Relaxed point defects in Zn2MgTeSe2 (Cmc21)

Each is one defect in a periodic cell, named by the atoms that it adds and removes. Nearby atoms may have rearranged, and its site needn't be the most stable one. Unless it was free, the lattice is the bulk crystal's, which may come from another functional.

Zn in place of one Se atom (Mg8Se15Te8Zn17, charge -1, atomic moments summing to 0.5 μB), relaxed in r2SCAN+rVV10:
48
Lattice="0 -7.1944 6.7592 0 -7.1944 -6.7592 12.6123 0 0" pbc="T T T"
Zn 2.671 -6.234 -4.523
Se 8.457 -9.676 -4.296
Se 3.85 -9.347 -4.302
Se 10.481 -6.085 -4.295
Te 12.495 -9.584 -4.219
Te 6.385 -5.83 -4.212
Mg 6.204 -8.554 -3.667
Mg 0.263 -5.402 -3.494
Zn 10.326 -8.368 -3.414
Zn 8.637 -4.755 -3.398
Zn 4.112 -4.657 -3.354
Zn 1.601 -7.877 -3.112
Se 4.189 -11.854 -1.099
Se 2.248 -1.174 -1.035
Se 8.582 -11.97 -0.915
Te 6.344 -8.515 -0.88
Se 10.419 -8.381 -0.924
Se 8.593 -4.76 -0.928
Se 4.103 -4.717 -0.869
Se 10.411 -1.182 -0.916
Te 0.079 -12.192 -0.849
Se 2.196 -8.38 -0.765
Te 0.02 -4.931 -0.768
Te 6.327 -1.327 -0.841
Mg 6.341 -5.813 -0.281
Mg 6.313 -12.997 -0.23
Mg 12.605 -9.52 -0.153
Mg 0.054 -2.205 -0.218
Zn 2.435 -13.266 -0.09
Zn 10.459 -13.287 -0.004
Zn 4.134 -9.679 -0.017
Zn 8.548 -9.682 -0.014
Zn 2.247 -6.073 0.049
Zn 10.421 -6.113 0.012
Zn 8.548 -2.489 0
Zn 4.063 -2.428 0.035
Se 4.181 -9.597 2.433
Se 8.556 -9.665 2.453
Se 10.398 -6.162 2.476
Se 2.276 -6.038 2.491
Te 6.297 -5.79 2.484
Te 0.072 -9.724 2.6
Mg 6.362 -8.493 3.149
Mg 0.003 -5.062 3.15
Zn 4.073 -4.482 3.232
Zn 2.247 -8.378 3.289
Zn 10.481 -8.461 3.376
Zn 8.558 -4.774 3.375

Zn in place of one Se atom (Mg8Se15Te8Zn17, charge -3, atomic moments summing to 0.4 μB), loosely relaxed in r2SCAN+rVV10:
48
Lattice="0 -7.1944 6.7592 0 -7.1944 -6.7592 12.6123 0 0" pbc="T T T"
Zn 3.032 -6.247 -4.467
Se 8.503 -9.608 -4.293
Te 12.595 -9.555 -4.273
Se 10.632 -6.036 -4.309
Se 3.969 -9.568 -4.24
Te 6.178 -5.76 -4.109
Mg 6.216 -8.489 -3.701
Mg 0.689 -5.366 -3.72
Zn 10.446 -8.322 -3.467
Zn 8.598 -4.888 -3.504
Zn 1.956 -7.924 -3.216
Zn 3.208 -4.296 -3.15
Te 12.603 -12.161 -0.952
Se 4.131 -11.925 -1.038
Se 10.407 -8.386 -0.957
Se 8.599 -4.759 -0.965
Se 2.22 -1.203 -1.023
Se 8.517 -11.994 -0.889
Te 6.331 -8.546 -0.903
Te 0.039 -5.012 -0.889
Se 10.403 -1.188 -0.929
Se 2.195 -8.429 -0.751
Se 4.096 -4.725 -0.776
Te 6.302 -1.327 -0.797
Mg 6.342 -5.824 -0.344
Mg 0.044 -2.305 -0.281
Mg 12.593 -9.516 -0.163
Mg 6.239 -13.008 -0.094
Zn 10.448 -13.287 0.005
Zn 4.111 -9.724 0.011
Zn 8.537 -9.682 -0.017
Zn 10.44 -6.097 -0.019
Zn 8.539 -2.497 -0.004
Zn 2.243 -13.283 0.112
Zn 2.249 -6.111 0.071
Zn 4.014 -2.456 0.1
Se 8.562 -9.699 2.45
Se 4.224 -9.465 2.441
Se 10.368 -6.111 2.45
Se 2.255 -6.036 2.513
Te 6.394 -5.846 2.455
Te 0.004 -9.633 2.582
Mg 12.598 -5.016 3.061
Mg 6.417 -8.504 3.191
Zn 2.22 -8.361 3.289
Zn 10.446 -8.408 3.349
Zn 4.18 -4.645 3.294
Zn 8.556 -4.707 3.389

Zn in place of one Te atom (Mg8Se16Te7Zn17, charge -2), relaxed in r2SCAN+rVV10:
48
Lattice="0 -7.1944 6.7592 0 -7.1944 -6.7592 12.6123 0 0" pbc="T T T"
Se 4.086 -9.639 -4.291
Se 8.536 -9.607 -4.268
Se 2.105 -6.009 -4.247
Se 10.565 -5.979 -4.228
Te 6.332 -5.884 -4.205
Mg 6.3 -8.566 -3.562
Zn 2.122 -8.379 -3.47
Zn 10.509 -8.344 -3.435
Zn 4.058 -4.789 -3.371
Zn 8.602 -4.782 -3.365
Mg 0.056 -4.671 -3.142
Te 0.011 -12.126 -1.136
Se 2.22 -8.352 -0.996
Se 10.437 -8.224 -0.959
Se 4.122 -4.771 -0.919
Se 8.455 -4.749 -0.909
Se 2.192 -1.169 -0.87
Se 10.336 -1.115 -0.853
Se 4.072 -11.969 -0.832
Se 8.567 -11.902 -0.799
Te 6.309 -8.53 -0.783
Te 6.279 -1.318 -0.827
Mg 12.533 -2.463 -0.715
Zn 0.009 -5.046 -0.525
Mg 12.608 -9.458 -0.328
Mg 6.327 -13.006 -0.205
Mg 6.289 -5.816 -0.16
Zn 2.081 -13.223 0.024
Zn 10.548 -13.179 0.038
Zn 4.022 -9.662 -0.017
Zn 8.63 -9.578 -0.007
Zn 2.084 -5.97 -0.009
Zn 4.055 -2.512 -0.008
Zn 8.504 -2.496 0.01
Zn 10.5 -5.78 0.12
Te 12.611 -2.4 2.246
Mg 12.603 -5.241 2.292
Se 4.085 -9.693 2.465
Se 8.528 -9.681 2.475
Te 12.605 -9.318 2.469
Se 2.411 -6.115 2.52
Se 10.185 -6.096 2.59
Te 6.313 -5.828 2.622
Mg 6.302 -8.573 3.157
Zn 2.286 -8.325 3.448
Zn 10.316 -8.327 3.463
Zn 4.085 -4.699 3.477
Zn 8.514 -4.655 3.516

Zn in place of one Te atom (Mg8Se16Te7Zn17, charge -4), relaxed in r2SCAN+rVV10:
48
Lattice="0 -7.1944 6.7592 0 -7.1944 -6.7592 12.6123 0 0" pbc="T T T"
Se 4.077 -9.636 -4.276
Se 8.55 -9.637 -4.273
Se 2.198 -5.974 -4.291
Se 10.409 -5.977 -4.296
Te 6.3 -5.89 -4.182
Te 0.004 -9.347 -4.14
Mg 6.312 -8.603 -3.574
Zn 2.218 -8.24 -3.328
Zn 10.409 -8.239 -3.325
Zn 4.061 -4.726 -3.325
Zn 8.546 -4.729 -3.325
Mg 12.607 -4.913 -3.19
Te 0 -12.097 -1.034
Se 4.128 -11.99 -0.861
Se 8.482 -11.986 -0.861
Se 2.335 -8.41 -0.892
Se 10.277 -8.413 -0.893
Se 4.092 -4.778 -0.893
Se 8.491 -4.781 -0.891
Se 10.413 -1.117 -0.855
Te 6.303 -8.529 -0.789
Zn 12.599 -4.84 -0.752
Te 6.314 -1.387 -0.795
Se 2.206 -1.119 -0.846
Mg 0.001 -9.372 -0.371
Mg 0 -2.445 -0.255
Mg 6.305 -13.097 -0.182
Zn 1.873 -6.01 -0.167
Zn 10.711 -6.004 -0.176
Mg 6.29 -5.791 -0.191
Zn 2.108 -13.197 0.007
Zn 10.501 -13.195 0.003
Zn 4.015 -2.518 -0.002
Zn 8.614 -2.522 0.002
Zn 4.103 -9.729 0.055
Zn 8.505 -9.725 0.056
Mg 0 -4.942 1.806
Te 0.006 -9.45 2.44
Se 4.1 -9.638 2.525
Se 8.529 -9.639 2.526
Se 2.289 -6.081 2.501
Se 10.323 -6.078 2.493
Te 6.306 -5.83 2.594
Mg 6.315 -8.541 3.191
Zn 10.472 -8.28 3.444
Zn 4.023 -4.74 3.434
Zn 8.592 -4.74 3.435
Zn 2.16 -8.287 3.453

Zn in place of one Te atom (Mg8Se16Te7Zn17, charge +1, atomic moments summing to 0.5 μB), relaxed in r2SCAN+rVV10:
48
Lattice="0 -7.1944 6.7592 0 -7.1944 -6.7592 12.6123 0 0" pbc="T T T"
Mg 0.002 -4.98 -4.466
Se 4.084 -9.637 -4.279
Se 8.527 -9.635 -4.277
Te -0.001 -9.541 -4.276
Se 2.263 -6.087 -4.254
Se 10.351 -6.085 -4.253
Te 6.308 -5.84 -4.24
Mg 6.304 -8.538 -3.606
Zn 2.203 -8.381 -3.372
Zn 10.408 -8.379 -3.37
Zn 4.108 -4.696 -3.382
Zn 8.508 -4.696 -3.38
Se 4.059 -11.922 -0.926
Se 8.556 -11.917 -0.923
Se 2.182 -8.304 -0.908
Se 10.435 -8.297 -0.905
Se 4.132 -4.702 -0.932
Se 8.479 -4.699 -0.93
Se 2.259 -1.174 -0.919
Se 10.352 -1.173 -0.919
Te 6.308 -8.531 -0.847
Te 6.305 -1.296 -0.849
Te 0 -12.123 -0.708
Zn 0 -5.23 -0.522
Mg 6.308 -12.978 -0.251
Mg -0.001 -2.112 -0.265
Mg 6.306 -5.841 -0.215
Mg 0.001 -9.371 -0.081
Zn 2.313 -13.314 0.033
Zn 10.3 -13.314 0.034
Zn 4.066 -9.64 -0.03
Zn 8.552 -9.634 -0.025
Zn 2.305 -5.989 -0.031
Zn 10.307 -5.983 -0.025
Zn 4.13 -2.457 0.036
Zn 8.482 -2.454 0.038
Se 4.079 -9.639 2.431
Se 8.528 -9.638 2.435
Se 2.213 -6.038 2.46
Se 10.399 -6.038 2.464
Te 6.306 -5.845 2.553
Te 12.61 -9.473 2.73
Mg 6.302 -8.558 3.138
Mg 0 -5.009 3.241
Zn 2.293 -8.298 3.378
Zn 10.316 -8.299 3.378
Zn 4.075 -4.714 3.376
Zn 8.538 -4.713 3.378

Zn in place of one Te atom (Mg8Se16Te7Zn17, charge -1, atomic moments summing to 0.4 μB), relaxed in r2SCAN+rVV10:
48
Lattice="0 -7.1944 6.7592 0 -7.1944 -6.7592 12.6123 0 0" pbc="T T T"
Te 12.603 -9.556 -4.448
Se 4.086 -9.653 -4.349
Se 2.228 -6.046 -4.305
Se 8.535 -9.625 -4.24
Te 6.372 -5.874 -4.248
Se 10.603 -5.968 -4.133
Mg 6.29 -8.562 -3.596
Zn 2.168 -8.394 -3.487
Zn 4.136 -4.722 -3.456
Zn 10.464 -8.326 -3.388
Zn 8.609 -4.758 -3.341
Mg 0.247 -4.836 -3.116
Se 4.058 -11.973 -0.956
Se 2.23 -8.403 -1.028
Se 4.188 -4.716 -1.004
Se 2.205 -1.15 -0.971
Te 0.007 -12.084 -0.933
Se 10.414 -8.249 -0.911
Se 8.472 -4.742 -0.881
Te 6.308 -1.314 -0.857
Se 8.577 -11.933 -0.791
Te 6.326 -8.548 -0.823
Se 10.345 -1.122 -0.812
Mg 12.561 -2.393 -0.574
Zn 2.151 -5.968 -0.466
Zn 12.562 -5.113 -0.43
Mg 6.306 -13.003 -0.256
Mg 12.603 -9.384 -0.211
Mg 6.303 -5.85 -0.177
Zn 4.063 -9.688 -0.069
Zn 4.071 -2.457 -0.056
Zn 2.166 -13.255 -0.021
Zn 8.611 -9.621 0.017
Zn 10.508 -13.22 0.127
Zn 10.432 -5.845 0.144
Zn 8.502 -2.488 0.053
Se 2.191 -6.031 2.252
Se 4.054 -9.63 2.401
Se 8.53 -9.671 2.491
Te 12.578 -9.447 2.592
Se 10.21 -6.098 2.611
Te 6.267 -5.845 2.593
Mg 12.525 -5.068 2.993
Mg 6.291 -8.58 3.129
Zn 2.217 -8.232 3.316
Zn 3.966 -4.749 3.326
Zn 10.311 -8.338 3.503
Zn 8.474 -4.686 3.521

Zn in place of one Te atom (Mg8Se16Te7Zn17, charge -3, atomic moments summing to 0.4 μB), relaxed in r2SCAN+rVV10:
48
Lattice="0 -7.1944 6.7592 0 -7.1944 -6.7592 12.6123 0 0" pbc="T T T"
Se 4.082 -9.625 -4.276
Se 8.537 -9.624 -4.272
Te 0.001 -9.466 -4.307
Se 2.144 -5.986 -4.274
Se 10.463 -5.983 -4.275
Te 6.306 -5.882 -4.183
Mg 6.308 -8.578 -3.56
Zn 2.164 -8.295 -3.381
Zn 10.456 -8.291 -3.377
Zn 4.043 -4.754 -3.352
Zn 8.565 -4.75 -3.342
Mg 12.609 -4.767 -3.213
Te 0 -12.111 -1.073
Se 2.264 -8.329 -0.925
Se 10.346 -8.321 -0.923
Se 4.133 -4.759 -0.906
Se 8.469 -4.762 -0.895
Se 2.201 -1.161 -0.854
Se 10.414 -1.156 -0.853
Se 4.085 -11.971 -0.835
Se 8.527 -11.962 -0.833
Te 6.304 -8.544 -0.778
Te 6.309 -1.338 -0.814
Zn 0 -5.06 -0.734
Mg 12.611 -2.551 -0.465
Mg 12.61 -9.42 -0.356
Mg 6.307 -13.039 -0.188
Mg 6.297 -5.822 -0.168
Zn 2.082 -13.22 0.017
Zn 10.528 -13.214 0.016
Zn 4.033 -9.679 0.019
Zn 8.578 -9.67 0.025
Zn 2.039 -5.902 -0.015
Zn 10.57 -5.896 -0.013
Zn 4.057 -2.5 -0.001
Zn 8.565 -2.501 0.003
Mg 0.001 -5.099 1.928
Te 0.002 -9.365 2.443
Se 4.086 -9.657 2.5
Se 8.531 -9.655 2.505
Se 2.352 -6.08 2.544
Se 10.261 -6.08 2.545
Te 6.305 -5.831 2.609
Mg 6.308 -8.556 3.172
Zn 2.225 -8.302 3.455
Zn 10.393 -8.301 3.457
Zn 4.067 -4.698 3.47
Zn 8.546 -4.697 3.471
